Relaxed structures: amorphous SiO2/HfO2 with an oxide layer of 50% La and 50% Tc

Each slab has the added oxide between SiO2 below and HfO2 above. Learned potentials melted, quenched and relaxed it. DFT then relaxed only its middle, for up to 12 steps.

A slab (Hf24La4O116Si24Tc4), relaxed in r2SCAN:
172
Lattice="10.5 0 0 0 10.5 0 0 0 31" pbc="T T F"
O 7.487 4.775 5.2
O 4.785 4.361 5.309
O 6.222 2.207 5.472
O 9.976 4.324 5.633
O 2.153 3.563 5.669
O 9.567 6.902 5.665
Si 6.265 3.812 5.758
O 1.538 8.068 5.885
O 0.274 1.742 5.959
Si 8.825 5.439 5.963
O 6.051 10.086 6.032
O 8.296 1.01 6.125
O 9.984 9.557 6.054
Si 0.625 3.317 6.203
Si 3.409 4.463 6.192
O 2.889 5.972 6.214
O 4.306 8.141 6.289
Si 10.488 8.053 6.403
Si 9.77 0.587 6.546
Si 6.728 1.001 6.456
Si 2.859 7.511 6.653
Si 5.507 8.925 7.035
O 6.395 3.799 7.378
O 8.242 5.737 7.449
O 6.797 7.999 7.473
O 3.838 4.085 7.726
O 0.604 3.731 7.757
O 6.477 1.127 8.084
O 0.049 7.833 8.055
O 9.853 0.628 8.153
O 2.609 7.785 8.237
Si 7.15 6.618 8.266
Si 5.287 4.387 8.388
O 4.895 9.647 8.353
O 5.663 5.964 8.454
O 1.756 1.133 8.8
O 1.315 5.844 9.044
Si 5.471 0.44 9.12
Si 1.071 4.283 9.207
Si 1.231 7.557 9.154
Si 0.457 0.273 9.27
O 4.334 1.568 9.415
O 1.132 9.35 9.642
Si 2.769 1.814 9.834
O 2.405 3.411 9.754
O 7.566 6.466 9.846
O 5.689 4.208 10.034
O 10.31 3.916 10.173
O 6.297 10.392 10.378
O 10.303 0.766 10.67
Si 6.817 5.318 10.752
O 0.945 7.428 10.871
O 2.659 1.33 11.361
O 7.943 4.358 11.362
Si 9.536 4.085 11.574
O 2.112 5.153 11.57
O 5.947 6.034 11.93
Si 6.689 10.198 11.934
La 3.843 3.9 12.043
Si 1.041 6.227 11.988
Si 9.622 1.038 12.14
La 1.777 9.757 12.139
O 8.136 0.367 12.179
O 10.147 5.419 12.32
O 6.614 8.606 12.335
O 9.596 2.662 12.369
O 5.521 0.504 12.682
O 4.092 7.712 12.743
Si 5.707 7.379 12.897
O 0.1 0.247 13.134
O 1.615 7.126 13.285
O 4.861 2.605 13.752
O 3.586 5.277 13.756
Si 3.15 6.802 13.817
O 3.161 0.336 14.127
Tc 4.743 0.959 14.377
O 5.96 6.99 14.446
O 5.721 10.152 15.024
O 3.518 7.424 15.27
O 7.807 1.853 15.508
Si 5.016 6.914 15.846
O 1.337 5.891 15.897
O 4.748 1.658 16.061
O 4.885 5.431 16.465
O 5.5 7.994 16.928
O 0.142 8.44 16.974
Tc 7.974 2.305 17.115
O 9.608 2.564 17.41
O 7.12 3.776 17.37
Tc 1.523 5.577 17.52
La 5.012 10.094 17.464
La 4.619 3.524 17.613
O 2.074 3.962 17.633
O 2.503 9.545 17.566
O 7.073 1.094 18.124
O 10.445 5.852 18.218
O 2.798 6.602 18.194
Tc 0.923 9.324 18.159
O 10.493 0.281 18.27
O 3.577 1.436 18.314
O 0.904 8.142 19.546
O 5.088 5.131 19.924
O 8.606 2.439 20.022
O 1.507 2.481 20.05
O 5.237 2.497 19.989
O 5.142 7.665 20.02
O 8.491 7.681 20.018
O 5.157 10.409 19.993
O 8.494 5.204 20.113
O 1.665 10.448 20.079
Hf 3.308 1.312 20.224
O 1.597 5.426 20.199
O 8.588 10.457 20.195
Hf 3.49 6.394 20.265
Hf 10.15 6.431 20.322
Hf 6.894 1.247 20.395
Hf 10.317 1.288 20.369
Hf 6.829 6.538 20.44
O 3.145 7.962 21.473
Hf 5.042 9.119 21.542
Hf 5.122 3.819 21.571
Hf 8.582 3.81 21.585
Hf 1.571 3.863 21.561
Hf 8.566 9.06 21.588
Hf 1.52 9.155 21.614
O 3.353 2.78 21.72
O 10.353 7.924 21.783
O 6.868 2.685 21.882
O 10.324 2.717 21.859
O 6.806 7.952 21.88
O 10.374 0.015 22.023
O 10.281 5.231 22.005
O 3.45 5.282 21.996
O 6.767 5.253 22.022
O 3.37 10.456 22.022
O 6.772 10.468 22.027
O 1.582 4.095 23.699
O 5.084 4.092 23.697
O 8.579 4.094 23.696
O 1.586 9.345 23.703
O 5.08 9.343 23.697
O 8.581 9.343 23.699
O 1.582 1.373 23.895
O 5.08 1.371 23.896
O 8.581 1.37 23.893
O 1.583 6.623 23.893
O 5.082 6.621 23.891
O 8.582 6.622 23.893
Hf 3.331 0.258 24.185
Hf 6.83 0.259 24.181
Hf 10.331 0.26 24.184
Hf 3.332 5.509 24.179
Hf 6.831 5.509 24.18
Hf 10.331 5.51 24.181
Hf 1.581 2.846 25.283
Hf 5.081 2.846 25.284
Hf 8.58 2.846 25.281
Hf 1.583 8.094 25.285
Hf 5.082 8.095 25.281
Hf 8.582 8.095 25.284
O 3.329 1.699 25.71
O 6.832 1.7 25.706
O 10.331 1.701 25.708
O 3.333 4.141 25.655
O 6.831 4.143 25.657
O 10.329 4.142 25.654
O 3.333 6.948 25.706
O 6.832 6.95 25.705
O 10.333 6.949 25.708
O 3.335 9.39 25.661
O 6.829 9.392 25.656
O 10.331 9.391 25.659

A slab (Hf24La4O116Si24Tc4), relaxed in r2SCAN:
172
Lattice="10.5 0 0 0 10.5 0 0 0 31" pbc="T T F"
O 8.751 1.072 5.233
O 0.899 1.515 5.35
O 9.747 3.645 5.441
O 7.981 8.925 5.511
O 6.188 0.344 5.711
O 9.071 6.394 5.717
O 3.649 1.097 5.765
Si 9.928 2.061 5.821
Si 7.746 10.481 5.95
O 7.373 4.471 6.09
Si 8.949 4.845 6.222
Si 2.13 1.106 6.348
Si 8.864 7.868 6.392
O 10.311 8.581 6.471
Si 5.07 1.144 6.563
O 5.533 2.681 6.729
O 1.906 10.106 6.925
Si 6.373 3.944 7.24
O 9.815 1.931 7.45
O 2.064 2.247 7.482
O 8.029 0.079 7.556
O 5.334 5.141 7.581
Si 0.784 9.171 7.608
O 9.45 4.824 7.779
O 8.181 7.773 7.877
O 4.922 0.519 8.063
O 1.421 7.861 8.294
Si 9.256 0.728 8.389
O 7.304 3.575 8.534
O 10.433 10.126 8.62
O 3.167 4.187 8.73
O 5.846 8.381 8.665
Si 4.35 5.271 8.849
Si 2.384 2.801 8.945
O 3.718 6.763 8.929
Si 8.4 4.696 9.047
Si 7.228 7.608 9.132
Si 5.002 9.749 9.089
O 7.511 6.023 9.417
Si 2.641 7.847 9.387
O 3.483 9.243 9.433
O 8.587 1.319 9.695
O 0.925 3.085 9.679
O 3.201 1.947 10.013
O 5.222 5.06 10.218
O 9.231 4.275 10.36
O 5.813 10.289 10.4
O 7.569 8.317 10.556
O 2.01 7.445 10.84
Si 10.49 3.426 10.949
Si 8.398 1.458 11.278
Si 6.901 9.556 11.355
O 9.812 2.107 11.749
O 7.149 2.353 11.738
Si 5.113 5.378 11.79
O 8.125 10.478 11.858
O 3.5 5.548 11.998
La 3.098 2.841 12.099
O 0.867 3.952 12.181
Si 2.617 6.918 12.244
O 5.847 6.65 12.448
O 5.476 4.043 12.614
O 3.676 8.046 12.743
O 6.089 9.207 12.723
Si 6.902 3.296 13.074
Si 5.218 7.94 13.234
O 8.156 4.222 13.319
O 3.577 1.273 13.406
O 1.569 6.489 13.366
La 10.065 3.318 14.278
O 6.543 2.413 14.369
O 9.393 0.673 14.541
O 2.404 4.181 14.739
La 5.084 0.694 14.796
Si 1.697 5.734 14.821
O 5.229 8.039 14.824
O 0.183 5.486 15.35
O 7.157 9.762 15.596
O 2.588 6.668 15.766
Tc 8.865 10.15 15.812
O 9.691 8.643 15.874
O 0.834 2.615 16.034
O 8.355 3.837 16.135
Si 2.312 3.196 16.184
O 7.185 7.116 16.227
O 3.329 1.883 16.416
O 5.588 4.372 16.363
Tc 5.862 8.166 16.691
O 4.615 9.682 16.724
O 6.389 1.756 16.944
Tc 6.847 3.39 16.881
O 9.016 0.501 17.243
La 9.348 6.248 17.212
O 2.59 4.332 17.341
O 4.784 6.997 17.377
O 1.228 10.042 17.377
Hf 3.051 0.178 17.692
Hf 2.749 6.287 17.716
O 0.874 6.857 18.077
O 6.623 8.746 18.133
O 10.418 3.985 18.297
O 7.247 3.847 18.548
O 2.928 8.504 18.619
O 1.399 1.782 18.709
O 9.2 8.471 18.665
Hf 0.681 8.796 18.747
O 3.43 0.571 19.532
Tc 0.518 2.985 19.518
O 8.88 6.224 19.674
O 9.591 1.611 19.788
O 3.169 6.184 19.752
O 6.455 1.55 19.917
O 6.012 6.692 19.931
Hf 7.686 7.99 20.033
Hf 4.189 7.993 20.201
Hf 7.913 2.776 20.285
O 1.824 3.816 20.346
O 5.821 9.147 20.529
O 0.677 9.75 20.527
O 9.856 3.699 20.895
O 8.212 9.592 21.165
Hf 2.681 0.383 21.38
Hf 6.222 0.356 21.425
O 3.132 9.029 21.431
Hf 9.76 0.33 21.453
O 4.432 4.235 21.476
O 7.552 4.311 21.464
Hf 2.763 5.314 21.492
Hf 5.938 5.468 21.527
Hf 9.45 5.591 21.455
O 0.843 6.269 21.823
O 0.952 1.456 21.948
O 7.867 6.904 21.947
O 4.438 1.203 21.993
O 7.978 1.548 21.979
O 4.297 6.778 21.995
O 2.635 0.299 23.618
O 6.139 0.298 23.618
O 9.634 0.304 23.62
O 2.634 5.547 23.622
O 6.135 5.549 23.62
O 9.642 5.555 23.625
O 2.637 2.825 23.815
O 6.139 2.825 23.814
O 9.637 2.832 23.811
O 2.637 8.074 23.817
O 6.138 8.075 23.815
O 9.639 8.081 23.814
Hf 0.885 1.714 24.1
Hf 4.386 1.712 24.102
Hf 7.889 1.713 24.104
Hf 0.887 6.962 24.109
Hf 4.387 6.961 24.105
Hf 7.889 6.964 24.104
Hf 2.636 4.297 25.206
Hf 6.138 4.296 25.204
Hf 9.638 4.298 25.206
Hf 2.638 9.548 25.202
Hf 6.139 9.548 25.203
Hf 9.638 9.55 25.204
O 0.886 0.343 25.573
O 4.387 0.34 25.575
O 7.886 0.341 25.579
O 0.885 3.148 25.63
O 4.388 3.148 25.628
O 7.889 3.149 25.631
O 0.887 5.591 25.585
O 4.386 5.59 25.578
O 7.884 5.59 25.576
O 0.887 8.402 25.632
O 4.388 8.399 25.629
O 7.889 8.399 25.631

A slab (Hf24La4O116Si24Tc4), relaxed in r2SCAN:
172
Lattice="10.5 0 0 0 10.5 0 0 0 32" pbc="T T F"
O 8.5 3.417 5.414
O 6.526 1.433 5.932
Si 7.221 2.867 6.333
O 3.839 0.305 6.502
O 5.876 3.805 6.546
Si 9.366 3.855 6.803
Si 5.399 0.698 6.898
O 0.466 3.497 7.023
O 9.153 5.465 6.955
O 6.089 9.77 7.166
O 1.533 9.385 7.353
Si 2.679 0.043 7.649
O 3.312 3.668 7.646
O 8.234 2.994 7.685
O 7.688 7.738 7.744
O 1.906 1.447 7.881
Si 1.785 3.06 7.948
Si 4.943 3.433 7.857
O 5.182 1.82 8.088
Si 8.811 6.591 8.076
O 10.291 7.312 8.268
Si 6.584 8.789 8.333
Si 1.046 8.331 8.532
O 5.672 4.279 9.036
O 2.461 7.602 8.975
O 5.242 8.067 8.956
O 3.459 9.999 8.995
O 8.081 5.749 9.274
O 1.367 3.552 9.444
O 7.314 9.8 9.382
Si 3.756 8.474 9.527
O 0.505 9.265 9.746
Si 6.984 4.735 9.98
O 8.599 0.966 10.61
O 7.849 3.493 10.616
Si 1.246 3.568 11.021
Si 7.504 10.075 10.971
O 3.85 8.357 11.113
O 6.366 5.488 11.274
Si 10.477 9.117 11.284
Si 8.749 2.39 11.382
O 10.384 2.787 11.417
O 6.52 8.714 11.496
O 8.868 9.316 11.543
O 1.207 5.084 11.579
O 0.197 7.53 11.614
O 2.517 2.766 11.652
O 6.471 0.642 11.752
Si 5.084 8.428 12.178
O 0.659 10.144 12.312
Si 0.774 6.339 12.491
O 4.363 4.452 12.571
Si 5.63 5.489 12.726
Si 3.596 3.076 12.834
O 8.61 2.115 12.963
O 5.065 7.016 12.971
Si 5.576 0.568 13.098
O 4.577 1.839 13.113
O 4.715 9.691 13.137
O 2.049 6.891 13.342
O 10.161 5.801 13.579
La 0.104 1.235 13.725
O 6.475 5.157 14.034
O 2.572 3.216 14.108
O 6.54 0.52 14.402
Si 2.366 6.988 14.921
O 7.196 8.467 15.044
O 9.081 10.457 15.095
Si 10.338 5.663 15.178
Si 7.5 10.006 15.191
O 3.114 5.59 15.349
O 1.708 0.06 15.429
Si 2.392 4.119 15.443
O 3.058 8.323 15.436
O 0.751 4.324 15.521
O 0.886 6.879 15.666
La 6.727 6.417 15.904
O 5.903 2.528 16.083
O 9.116 5.844 16.166
O 4.253 10.413 16.47
Tc 2.693 9.859 16.643
O 2.963 3.306 16.679
O 10.26 1.438 16.826
O 7.483 10.378 16.863
Tc 9.275 0.124 17.248
O 10.174 9.166 17.2
Tc 6.286 2.924 17.662
O 5.295 7.164 17.683
O 6.217 4.639 17.793
O 2.478 8.351 17.898
O 2.151 0.341 18.028
O 7.875 2.427 17.995
La 0.228 6.737 18.138
La 2.672 2.715 18.707
O 5.094 2.224 18.778
Hf 4.165 7.971 18.907
O 9.03 0.247 18.967
O 1.75 4.987 18.975
O 8.908 6.031 19.125
O 5 9.679 19.326
O 3.771 6.613 20.506
O 0.632 6.945 20.631
O 7.149 1.405 20.741
O 0.268 1.53 20.744
O 3.46 1.182 20.792
O 3.62 3.987 20.791
O 6.948 4.128 20.795
Hf 5.512 0.217 20.894
Hf 1.807 5.342 20.908
Hf 8.608 5.416 20.89
O 3.145 8.947 20.936
O 7.244 9.435 20.881
O 0.085 9.495 20.904
O 10.464 4.341 20.951
O 6.778 6.644 20.975
Hf 8.873 0.232 21.081
Hf 5.278 5.318 21.202
Hf 1.746 0.215 21.293
Hf 7.108 2.751 22.317
Hf 0.051 2.873 22.334
O 8.914 6.921 22.264
Hf 0.109 8.039 22.273
Hf 7.129 8.1 22.313
Hf 3.564 2.662 22.374
Tc 3.539 7.969 22.387
O 8.879 1.629 22.547
O 5.33 1.663 22.496
O 2.106 6.861 22.574
O 5.267 9.37 22.604
O 1.809 1.591 22.743
O 1.846 4.138 22.728
O 4.964 6.869 22.722
O 8.733 4.128 22.798
O 5.292 4.181 22.831
O 8.861 9.386 22.799
O 1.845 9.353 22.866
O 3.563 8.242 24.445
O 7.062 8.246 24.449
O 0.064 2.998 24.452
O 3.561 2.991 24.453
O 7.058 2.994 24.456
O 0.062 8.248 24.453
O 0.064 0.274 24.639
O 3.564 0.269 24.647
O 7.064 0.274 24.642
O 0.061 5.525 24.65
O 3.562 5.516 24.641
O 7.064 5.521 24.643
Hf 1.809 4.406 24.936
Hf 5.312 4.402 24.935
Hf 8.813 4.408 24.937
Hf 1.813 9.656 24.931
Hf 5.314 9.656 24.931
Hf 8.814 9.657 24.931
Hf 0.064 1.741 26.034
Hf 3.563 1.74 26.038
Hf 7.064 1.739 26.037
Hf 0.063 6.995 26.038
Hf 3.564 6.99 26.028
Hf 7.064 6.992 26.032
O 1.809 3.033 26.41
O 5.308 3.035 26.414
O 8.815 3.033 26.407
O 1.815 8.285 26.404
O 5.312 8.284 26.403
O 8.812 8.287 26.405
O 1.812 0.591 26.46
O 5.316 0.593 26.459
O 8.814 0.592 26.459
O 1.815 5.844 26.461
O 5.313 5.843 26.455
O 8.811 5.845 26.466

A slab (Hf24La4O116Si24Tc4), relaxed in r2SCAN:
172
Lattice="10.5 0 0 0 10.5 0 0 0 31" pbc="T T F"
O 1.021 2.878 5.333
O 8.848 3.365 5.312
O 9.662 0.844 5.463
O 3.728 3.622 5.498
O 1.872 5.429 5.519
O 8.555 5.945 5.542
O 8.934 8.699 5.46
O 5.6 1.878 5.801
O 6.349 4.383 5.794
Si 10.038 2.383 5.852
Si 2.183 3.877 5.928
Si 7.954 4.515 6.059
O 3.03 7.819 6.147
Si 5.149 3.364 6.246
Si 8.817 10.15 6.195
Si 9.135 7.288 6.261
O 4.617 9.996 6.315
O 7.244 10.468 6.311
O 0.26 7.228 6.439
Si 1.817 6.752 6.475
Si 5.798 0.552 6.691
Si 4.233 8.568 6.981
O 5.679 7.827 7.177
O 10.024 2.492 7.48
O 2.139 3.711 7.549
O 8.223 7.359 7.62
O 8.171 4.303 7.674
O 9.385 9.998 7.696
O 4.959 3.397 7.874
O 2.187 6.271 7.986
O 5.723 0.973 8.273
Si 6.803 7.678 8.346
Si 9.48 3.697 8.422
O 0.044 4.913 8.525
O 3.749 8.803 8.496
O 1.15 9.013 8.493
Si 1.66 4.864 8.581
Si 4.983 2.225 8.996
Si 10.202 9.527 8.977
O 6.301 6.517 9.34
O 6.956 8.986 9.274
Si 2.464 8.709 9.481
O 3.593 1.684 9.598
O 0.038 0.35 9.9
O 9.079 3.095 9.87
O 9.424 8.533 9.96
O 2.041 4.764 10.14
O 5.739 2.889 10.244
O 2.239 7.382 10.44
Si 7.956 8.913 10.562
O 2.799 9.832 10.567
Si 6.626 6.426 10.915
Si 3.285 0.828 10.972
O 7.168 4.928 11.073
Si 2.067 5.981 11.232
Si 0.477 0.654 11.44
O 7.67 7.548 11.416
O 7.772 10.214 11.424
Si 9.01 2.939 11.474
Si 6.317 3.643 11.511
O 1.899 1.449 11.561
O 5.34 6.606 11.847
O 4.542 0.787 11.975
O 9.912 1.75 12.039
O 7.479 2.611 12.041
O 9.423 4.331 12.169
O 0.743 6.074 12.241
O 3.124 5.497 12.308
O 0.432 9.848 12.355
O 5.305 4.093 12.689
Si 4.615 5.601 12.906
La 6.511 0.452 13.042
Si 10.379 5.053 13.237
La 0.13 8.281 13.825
O 0.549 3.684 13.98
O 8.466 9.465 14.05
O 9.795 5.981 14.389
O 4.642 6.21 14.361
O 2.564 7.916 14.445
O 8.553 2.202 14.513
Tc 10.16 2.495 15.039
O 0.518 1.028 15.232
O 2.449 5.202 15.22
O 6.321 9.872 15.249
Tc 3.064 6.728 15.618
Tc 7.915 9.315 15.777
O 9.662 8.394 15.969
O 10.005 3.272 16.531
O 4.464 6.841 16.729
O 7.257 7.923 16.744
O 8.379 0.108 16.768
O 7.475 4.784 16.789
O 1.832 7.188 16.838
La 9.156 6.135 17.043
O 4.368 4.311 17.294
O 4.08 9.376 17.318
O 5.732 1.881 17.413
O 1.556 4.53 17.682
O 2.908 2.003 17.82
Hf 6.745 3.471 17.998
Tc 2.987 3.737 18.124
Hf 5.444 8.054 18.086
La 1.069 9.22 18.175
Hf 4.573 0.537 18.252
O 6.26 9.93 18.599
O 9.509 8.05 18.726
O 9.79 0.139 19.041
O 8.341 3.017 19.128
O 9.178 5.461 19.482
Hf 8.095 9.529 19.474
O 2.606 10.267 19.484
O 6.019 4.411 19.563
O 4.275 7.633 19.599
O 6.969 7.663 19.594
O 3.288 4.044 19.799
O 4.652 1.071 20.209
Hf 9.552 1.8 20.219
O 1.28 7.653 20.207
Hf 9.842 7.058 20.45
O 7.88 0.689 20.692
O 0.981 1.787 20.71
Hf 7.846 4.422 20.916
Hf 3.079 7.808 21.087
Hf 2.681 0.959 21.16
O 8.716 8.648 21.25
Hf 4.787 4.317 21.342
Hf 6.102 0.956 21.627
O 6.368 2.981 21.604
O 6.266 5.729 21.643
Hf 6.858 7.642 21.648
O 6.092 9.448 21.609
O 8.976 2.962 21.762
O 3.578 6.041 21.844
O 3.671 2.602 21.931
O 8.695 6.12 21.868
O 3.217 9.614 21.949
O 5.047 0.842 23.508
O 10.294 0.839 23.488
O 5.045 4.34 23.507
O 10.295 4.334 23.492
O 5.048 7.836 23.506
O 10.295 7.839 23.49
O 2.519 0.838 23.695
O 7.766 0.835 23.692
O 2.521 4.334 23.697
O 7.766 4.336 23.685
O 2.522 7.839 23.697
O 7.767 7.835 23.682
Hf 3.637 2.586 23.993
Hf 8.884 2.586 23.97
Hf 3.638 6.087 23.99
Hf 8.885 6.085 23.97
Hf 3.636 9.589 23.989
Hf 8.883 9.585 23.969
Hf 1.043 0.835 25.078
Hf 6.302 0.834 25.089
Hf 1.047 4.333 25.08
Hf 6.303 4.335 25.086
Hf 1.046 7.836 25.077
Hf 6.304 7.833 25.085
O 10.252 2.585 25.445
O 10.253 6.087 25.444
O 10.251 9.591 25.443
O 2.194 2.583 25.514
O 5.008 2.59 25.466
O 7.45 2.587 25.503
O 2.193 6.086 25.507
O 5.007 6.087 25.466
O 7.451 6.086 25.501
O 2.192 9.586 25.51
O 5.006 9.589 25.461
O 7.45 9.58 25.503

A slab (Hf24La4O116Si24Tc4), relaxed in r2SCAN:
172
Lattice="10.5 0 0 0 10.5 0 0 0 31" pbc="T T F"
O 0.058 4.29 5.113
O 0.013 8.662 5.105
O 9.067 2.102 5.222
O 8.322 10.027 5.184
O 1.52 6.485 5.356
O 8.272 7.332 5.379
O 2.578 8.879 5.445
O 6.614 1.457 5.503
O 2.605 4.09 5.478
O 8.034 4.657 5.575
Si 9.26 3.594 5.782
Si 1.286 8.006 5.833
Si 9.034 8.709 5.755
Si 8.101 0.973 5.858
Si 1.323 4.971 5.853
O 4.821 10.1 5.868
O 4.25 2.17 5.962
O 4.728 7.453 5.999
O 4.949 4.838 6.301
Si 3.943 8.838 6.295
Si 5.319 1.043 6.358
Si 3.852 3.66 6.391
Si 8.076 6.075 6.382
Si 5.199 6.271 7.005
O 6.773 6.34 7.266
O 9.481 3.463 7.399
O 1.049 8.034 7.446
O 9.126 8.83 7.379
O 8.233 0.871 7.481
O 1.112 4.947 7.481
O 9.29 6.03 7.464
O 5.707 0.946 7.948
O 3.565 8.89 7.874
O 3.523 3.583 7.951
Si 10.117 4.784 8.103
Si 10.39 8.672 8.382
O 4.507 6.543 8.452
Si 7.152 0.854 8.7
O 1.491 1.993 8.727
O 0.372 10.091 9.009
Si 3.971 7.922 9.093
Si 2.765 2.926 9.191
O 7.328 2.213 9.615
O 9.865 7.752 9.61
Si 0.669 1.002 9.721
O 10.017 4.802 9.677
O 5.164 8.711 9.841
O 7.53 10.18 9.754
O 2.224 4.154 10.087
O 9.84 1.784 10.164
O 3.661 1.97 10.195
O 2.879 7.503 10.201
O 7.275 7.41 10.661
Si 8.435 2.265 10.804
Si 8.873 7.639 10.884
O 1.538 0.774 11.112
Si 5.919 8.179 11.165
Si 9.714 4.837 11.261
Si 7.757 10.136 11.392
O 8.557 3.717 11.499
Si 2.954 1.553 11.622
Si 2.092 4.319 11.695
O 9.325 6.334 11.72
O 9.008 9.095 11.666
Si 3.226 7.136 11.777
O 8.058 1.126 11.922
O 4.849 7.307 11.991
O 6.437 9.461 12.026
O 0.528 4.439 12.078
O 2.935 5.593 12.136
O 2.62 2.958 12.365
O 2.304 8.086 12.637
O 3.506 0.566 12.731
La 1.491 9.846 13.507
O 5.791 1.202 14.14
O 0.487 1.542 14.232
O 3.357 2.31 14.943
Tc 4.33 0.948 14.965
O 1.007 4.2 14.992
O 0.271 8.096 14.973
O 3.377 9.958 15.001
O 3.582 7.088 15.214
O 5.899 8.638 15.289
Tc 0.243 2.78 15.426
O 9.041 3.075 15.572
Tc 4.741 7.808 16.191
O 4.969 0.897 16.632
Tc 0.167 8.393 16.669
O 0.445 10.1 16.765
La 7.173 2.174 16.955
O 0.828 2.258 16.954
O 5.778 3.738 17.137
O 5.548 6.563 17.117
O 9.123 7.94 17.266
O 1.393 7.559 17.481
O 4.034 8.791 17.459
O 8.926 0.954 18.075
O 2.726 4.66 18.088
Hf 4.66 4.859 18.321
O 2.537 0.341 18.526
Hf 4.476 0.076 18.617
O 6.612 9.871 18.564
Hf 0.521 0.814 18.701
La 7.364 7.721 19.239
O 5.617 1.484 19.454
O 6.304 5.56 19.536
O 0.372 9.471 19.541
O 7.788 2.842 19.611
O 1.241 2.454 19.744
Hf 7.702 0.695 19.758
O 3.883 6.294 19.828
O 4.223 3.604 19.852
Hf 2.209 4.369 20.014
O 1.187 6.096 20.111
La 2.333 8.1 20.051
O 8.887 6.169 20.191
O 4.36 9.548 20.312
O 9.654 1.004 20.504
Hf 7.681 4.539 20.517
O 8.161 9.411 20.788
Hf 5.122 2.45 21.229
O 6.103 7.646 21.355
O 0.559 4.158 21.474
Hf 10.142 9.628 21.513
Hf 0.342 2.177 21.609
Hf 4.774 6.047 21.607
Hf 10.318 6.045 21.671
O 6.616 0.877 21.773
O 0.648 7.965 21.824
O 6.111 4.183 21.861
Hf 5.623 9.513 21.851
O 3.247 4.604 22.01
O 1.171 0.369 22.063
O 3.678 1.601 22.086
O 8.62 4.689 22.308
O 3.46 7.366 22.361
O 9.329 1.967 23.067
O 4.338 9.937 23.314
O 1.385 2.528 23.378
O 1.087 5.813 23.453
O 9.334 6.855 23.49
O 9.506 9.686 23.546
O 5.917 6.069 23.606
O 6.821 9.443 23.688
Hf 2.71 0.893 23.887
Hf 2.424 4.238 23.852
Hf 7.409 4.551 23.873
Hf 7.851 0.789 23.955
O 6.714 2.629 24.028
Hf 2.316 7.5 24.109
O 1.858 9.469 24.224
O 3.737 2.789 24.379
Hf 7.988 7.972 24.635
Hf 10.408 2.474 24.798
O 9.042 3.969 24.919
O 3.353 5.695 24.858
Hf 10.197 5.782 25.015
Hf 5.196 9.609 25.091
O 7.919 6.045 25.322
O 3.9 8.022 25.317
Hf 0.081 9.752 25.256
O 1.229 1.024 25.408
O 1.004 4.162 25.441
Hf 5.207 6.282 25.421
O 9.231 0.93 25.463
Hf 5.323 2.379 25.461
O 0.78 7.442 25.501
O 4.001 0.671 25.62
O 6.515 0.69 25.581
O 5.654 4.329 25.936
O 6.285 7.995 25.854
O 9.047 8.73 26.028
